Relaxed structures: Pca21 Bi2MoO6(100) on P4mm BaTiO3(110)

1 cell of Bi2MoO6(100) on 4 of BaTiO3(110), with [001] along [1-10]; the film is strained by +2.7% and −0.2% in the plane and +0.1% along its normal. The learned potential PET-MAD placed the film on the substrate, for up to three pairs of terminations. DFT then relaxed up to 6 Å on each side of the interface, with the rest of the substrate held and the rest of the film rigid, and the same atoms of each slab alone.

The interface (28 Ba, 28 Bi, 14 Mo, 168 O and 28 Ti atoms), relaxed in r2SCAN+rVV10:
266
Lattice="0 5.6231 0 -16.1516 0 0 0 0 53.76" pbc="T T F"
O -14.178 1.396 6.532
O -10.14 1.396 6.532
O -6.103 1.396 6.532
O -2.065 1.396 6.532
Ba -12.116 5.618 7.554
Ba -8.078 5.618 7.554
Ba -4.04 5.618 7.554
Ba -0.002 5.618 7.554
O -12.187 2.929 7.715
O -8.149 2.929 7.715
O -4.111 2.929 7.715
O -0.073 2.929 7.715
Ti -14.093 2.592 7.796
Ti -10.055 2.592 7.796
Ti -6.017 2.592 7.796
Ti -1.979 2.592 7.796
O -14.195 4.353 9.039
O -10.158 4.353 9.039
O -6.12 4.353 9.039
O -2.082 4.353 9.039
O -14.167 1.456 9.203
O -10.129 1.456 9.203
O -6.091 1.456 9.203
O -2.053 1.456 9.203
Ti -14.048 5.542 10.509
Ti -10.01 5.542 10.509
Ti -5.972 5.542 10.509
Ti -1.935 5.542 10.509
O -12.204 5.612 10.507
O -8.167 5.612 10.507
O -4.129 5.612 10.507
O -0.091 5.612 10.507
Ba -16.135 2.79 10.553
Ba -12.098 2.79 10.553
Ba -8.06 2.79 10.553
Ba -4.022 2.79 10.553
O -14.177 1.406 11.935
O -10.139 1.406 11.935
O -6.101 1.406 11.935
O -2.063 1.406 11.935
O -14.177 4.217 11.935
O -10.139 4.217 11.935
O -6.101 4.217 11.935
O -2.063 4.217 11.935
Ba -16.139 0 13.341
Ba -12.101 0 13.341
Ba -8.063 0 13.341
Ba -4.025 0 13.341
Ti -14.064 2.812 13.341
O -12.198 2.812 13.341
Ti -10.026 2.812 13.341
O -8.161 2.812 13.341
Ti -5.989 2.812 13.341
O -4.123 2.812 13.341
Ti -1.951 2.812 13.341
O -0.085 2.812 13.341
O -14.177 1.406 14.746
O -10.139 1.406 14.746
O -6.101 1.406 14.746
O -2.063 1.406 14.746
O -14.177 4.217 14.746
O -10.139 4.217 14.746
O -6.101 4.217 14.746
O -2.063 4.217 14.746
Ti -14.064 0 16.152
O -12.198 0 16.152
Ti -10.026 0 16.152
O -8.161 0 16.152
Ti -5.989 0 16.152
O -4.123 0 16.152
Ti -1.951 0 16.152
O -0.085 0 16.152
Ba -16.139 2.812 16.152
Ba -12.101 2.812 16.152
Ba -8.063 2.812 16.152
Ba -4.025 2.812 16.152
O -14.177 1.406 17.558
O -10.139 1.406 17.558
O -6.101 1.406 17.558
O -2.063 1.406 17.558
O -14.177 4.217 17.558
O -10.139 4.217 17.558
O -6.101 4.217 17.558
O -2.063 4.217 17.558
Ba -16.139 0 18.964
Ba -12.101 0 18.964
Ba -8.063 0 18.964
Ba -4.025 0 18.964
Ti -14.064 2.812 18.964
O -12.198 2.812 18.964
Ti -10.026 2.812 18.964
O -8.161 2.812 18.964
Ti -5.989 2.812 18.964
O -4.123 2.812 18.964
Ti -1.951 2.812 18.964
O -0.085 2.812 18.964
O -2.073 1.481 20.313
O -2.062 4.253 20.349
O -14.173 1.428 20.36
O -10.15 1.444 20.367
O -6.101 1.398 20.39
O -14.164 4.22 20.383
O -10.141 4.244 20.396
O -6.109 4.208 20.427
Ba -3.908 2.789 21.717
Ba -0.055 2.78 21.73
Ti -14.174 5.577 21.733
O -4.107 5.605 21.733
O -0.021 5.613 21.686
O -12.241 0.034 21.784
O -8.223 0.04 21.842
Ba -12.136 2.831 21.772
Ba -8.079 2.832 21.793
Ti -10.074 5.612 21.772
Ti -5.88 5.602 21.766
Ti -1.901 5.479 21.905
O -1.987 1.399 23.11
O -2.002 4.19 23.103
O -14.215 1.462 23.153
O -10.212 1.518 23.185
O -6.037 1.454 23.162
O -14.223 4.303 23.226
O -10.224 4.34 23.24
O -6.111 4.299 23.316
Ti -5.691 2.775 24.343
Ti -14.325 2.756 24.366
Ba -12.234 0.054 24.538
Ba -8.065 0.088 24.573
Ti -1.95 2.452 24.557
Ti -10.097 2.798 24.562
O -8.297 2.945 24.606
O -3.914 2.942 24.589
O -12.368 2.995 24.717
O -0.104 2.971 24.69
O -2.077 1.333 25.939
O -10.208 1.407 25.859
O -14.258 1.803 26.018
O -6.102 2.023 25.979
O -10.188 4.322 26.106
Ba -16.075 0.031 26.583
Ba -4.289 0.261 26.917
Mo -10.188 0.016 27.315
O -12.046 0.362 27.377
O -8.316 0.359 27.396
Bi -12.809 2.525 27.351
Bi -7.515 2.635 27.485
O -2.11 4.429 28.234
O -6.065 4.224 28.385
O -10.19 1.909 28.466
O -14.265 4.151 28.454
O -6.11 1.5 28.643
O -14.137 1.449 28.669
O -0.652 0.912 28.934
O -10.226 4.734 28.859
O -3.641 0.553 29.631
Mo -1.962 5.534 29.608
Bi -7.298 5.445 29.693
Bi -15.4 2.744 29.846
O -8.275 3.279 29.8
Bi -13.075 5.444 29.762
Mo -10.091 2.801 29.991
Bi -4.917 2.811 29.972
O -11.881 3.129 30.215
O -1.471 4.573 31.021
O -9.846 1.475 31.119
O -1.726 1.737 31.16
O -6.011 4.387 31.159
O -14.304 1.432 31.268
O -14.281 4.23 31.262
O -6.013 1.543 31.368
O -9.91 4.259 31.636
O -3.686 3.428 32.186
O -11.901 0.451 32.319
Bi -12.954 2.608 32.49
Mo -2.031 2.731 32.568
Bi -4.847 5.505 32.611
Mo -10.177 0.004 32.713
Bi -7.393 2.592 32.732
Bi -15.43 5.451 32.781
O -8.372 0.525 32.98
O -0.337 3.24 33.065
O -2.411 1.472 33.739
O -10.422 1.971 33.804
O -14.167 1.447 33.953
O -6.08 4.332 33.963
O -6.075 1.519 34.089
O -14.162 4.256 34.097
O -2.409 4.282 34.318
O -10.419 4.784 34.25
O -0.334 0.425 34.989
O -8.37 3.333 35.074
Bi -15.427 2.63 35.273
Mo -10.121 2.792 35.347
Bi -7.348 5.504 35.284
Mo -2.068 5.594 35.442
Bi -4.839 2.713 35.511
Bi -12.909 5.457 35.528
O -3.816 0.507 35.758
O -11.866 3.225 35.786
O -9.85 1.451 36.453
O -1.755 1.933 36.57
O -14.188 1.432 36.702
O -6.111 4.323 36.704
O -6.11 1.512 36.828
O -14.188 4.244 36.834
O -1.755 4.747 36.966
O -9.848 4.262 37.081
O -11.868 0.406 37.747
O -3.816 3.317 37.774
Bi -12.917 2.652 38.01
Bi -4.843 5.526 38.023
Mo -2.068 2.782 38.092
Bi -7.345 2.692 38.249
Mo -10.123 5.603 38.186
Bi -15.424 5.444 38.263
O -8.372 0.525 38.461
O -0.337 3.24 38.546
O -2.411 1.472 39.219
O -10.422 1.971 39.285
O -14.167 1.447 39.434
O -6.08 4.332 39.444
O -6.075 1.519 39.57
O -14.162 4.256 39.578
O -10.419 4.784 39.731
O -2.409 4.282 39.799
O -0.334 0.425 40.47
O -8.37 3.333 40.555
Bi -15.427 2.63 40.754
Mo -10.121 2.792 40.828
Bi -7.348 5.504 40.764
Mo -2.044 5.602 40.936
Bi -4.805 2.686 40.995
Bi -13.053 5.507 41.001
O -3.783 0.563 41.333
O -11.816 3.231 41.313
O -9.709 1.496 41.994
O -1.59 1.968 41.99
O -14.309 1.413 42.226
O -6.089 4.338 42.214
O -6.08 1.541 42.332
O -14.306 4.281 42.38
O -1.663 4.751 42.403
O -9.773 4.355 42.577
O -11.878 0.52 42.935
O -3.71 3.374 43.41
Mo -10.268 0.061 43.588
Bi -12.985 2.562 43.596
Mo -2.045 2.647 43.583
Bi -4.826 5.597 43.571
Bi -7.229 2.802 43.76
Bi -15.378 5.294 43.937
O -8.6 0.514 44.344
O -0.615 3.398 44.365
O -2.343 1.231 44.526
O -10.783 1.962 44.709
O -13.771 1.04 44.931
O -6.192 4.381 44.906
O -6.136 1.46 45.035
O -11.008 4.811 45.017
O -14.016 4.053 45.202
Bi -7.384 0.056 46.055
O -8.66 3.541 46.053
Mo -10.185 2.618 46.285
Bi -12.74 5.323 46.255
O -9.754 1.189 47.161
O -11.525 3.358 47.167

The strained slab of Pca21 Bi2MoO6(100) alone (28 Bi, 14 Mo and 84 O atoms), relaxed in r2SCAN+rVV10:
126
Lattice="0 5.6231 0 -16.1516 0 0 0 0 34.56" pbc="T T F"
O -11.49 0.419 6.871
O -9.698 3.88 6.908
Bi -12.735 2.361 7.786
Mo -10.158 5.311 7.769
O -8.637 0.622 8.014
Bi -7.376 2.712 7.984
O -13.982 1.107 8.866
O -10.971 1.874 9.015
O -6.118 4.116 9.011
O -6.167 1.422 9.128
O -13.731 3.715 9.113
O -10.783 4.66 9.333
O -2.306 3.874 9.493
O -0.598 0.449 9.658
O -8.582 3.218 9.696
Bi -15.341 2.376 10.131
Bi -7.189 5.464 10.289
Bi -4.809 2.644 10.448
Mo -10.245 2.736 10.449
Mo -2.016 5.299 10.423
Bi -12.975 5.24 10.477
O -3.664 0.417 10.563
O -11.838 3.201 11.119
O -9.733 1.394 11.439
O -14.301 1.328 11.67
O -1.633 1.788 11.656
O -6.025 4.208 11.706
O -6.04 1.369 11.818
O -14.347 4.072 11.798
O -1.566 4.629 12.038
O -9.663 4.164 12.052
O -11.772 0.274 12.736
O -3.749 3.231 12.733
Bi -13.053 2.559 13.068
Mo -2.018 2.653 13.108
Bi -4.769 5.34 13.061
Mo -10.078 5.463 13.212
Bi -7.29 2.514 13.278
Bi -15.515 5.258 13.287
O -8.326 0.391 13.493
O -0.291 3.105 13.578
O -2.365 1.337 14.251
O -10.376 1.837 14.317
O -14.12 1.313 14.466
O -6.033 4.197 14.476
O -6.029 1.384 14.602
O -14.115 4.121 14.61
O -2.363 4.147 14.83
O -10.373 4.649 14.763
O -0.287 0.29 15.501
O -8.324 3.198 15.587
Bi -15.381 2.495 15.785
Bi -7.302 5.37 15.796
Mo -10.075 2.658 15.86
Bi -4.793 2.579 16.023
Bi -12.863 5.323 16.041
Mo -2.022 5.459 15.955
O -3.769 0.373 16.271
O -11.819 3.09 16.298
O -9.803 1.317 16.965
O -1.709 1.799 17.082
O -14.142 1.298 17.214
O -6.064 4.189 17.217
O -6.064 1.378 17.34
O -14.142 4.11 17.346
O -1.709 4.613 17.478
O -9.802 4.128 17.594
O -11.822 0.271 18.259
O -3.769 3.183 18.286
Bi -12.87 2.518 18.523
Bi -4.797 5.392 18.536
Mo -2.022 2.648 18.605
Mo -10.076 5.469 18.699
Bi -7.299 2.558 18.762
Bi -15.378 5.31 18.776
O -8.326 0.391 18.974
O -0.291 3.105 19.059
O -2.365 1.337 19.732
O -10.376 1.837 19.798
O -14.12 1.313 19.947
O -6.033 4.197 19.957
O -6.029 1.384 20.082
O -14.115 4.121 20.091
O -10.373 4.649 20.244
O -2.363 4.147 20.311
O -0.287 0.29 20.982
O -8.324 3.198 21.068
Bi -15.381 2.495 21.266
Mo -10.075 2.658 21.341
Bi -7.302 5.37 21.277
Mo -1.998 5.467 21.448
Bi -4.758 2.552 21.507
Bi -13.006 5.372 21.514
O -3.737 0.429 21.846
O -11.77 3.097 21.826
O -9.663 1.362 22.506
O -1.544 1.833 22.503
O -14.263 1.278 22.738
O -6.043 4.204 22.726
O -6.033 1.406 22.844
O -14.26 4.146 22.892
O -1.616 4.617 22.916
O -9.726 4.22 23.089
O -11.831 0.386 23.448
O -3.664 3.24 23.923
Bi -12.938 2.428 24.108
Mo -1.999 2.512 24.096
Bi -4.78 5.463 24.084
Mo -10.222 5.55 24.101
Bi -7.183 2.668 24.272
Bi -15.331 5.16 24.45
O -8.553 0.379 24.857
O -0.569 3.264 24.877
O -2.297 1.096 25.038
O -10.737 1.827 25.222
O -13.725 0.906 25.444
O -6.146 4.247 25.418
O -6.09 1.326 25.548
O -10.962 4.676 25.53
O -13.97 3.918 25.715
O -8.614 3.407 26.565
Bi -7.338 5.545 26.568
Mo -10.138 2.483 26.798
Bi -12.694 5.189 26.768
O -9.708 1.054 27.673
O -11.478 3.223 27.68
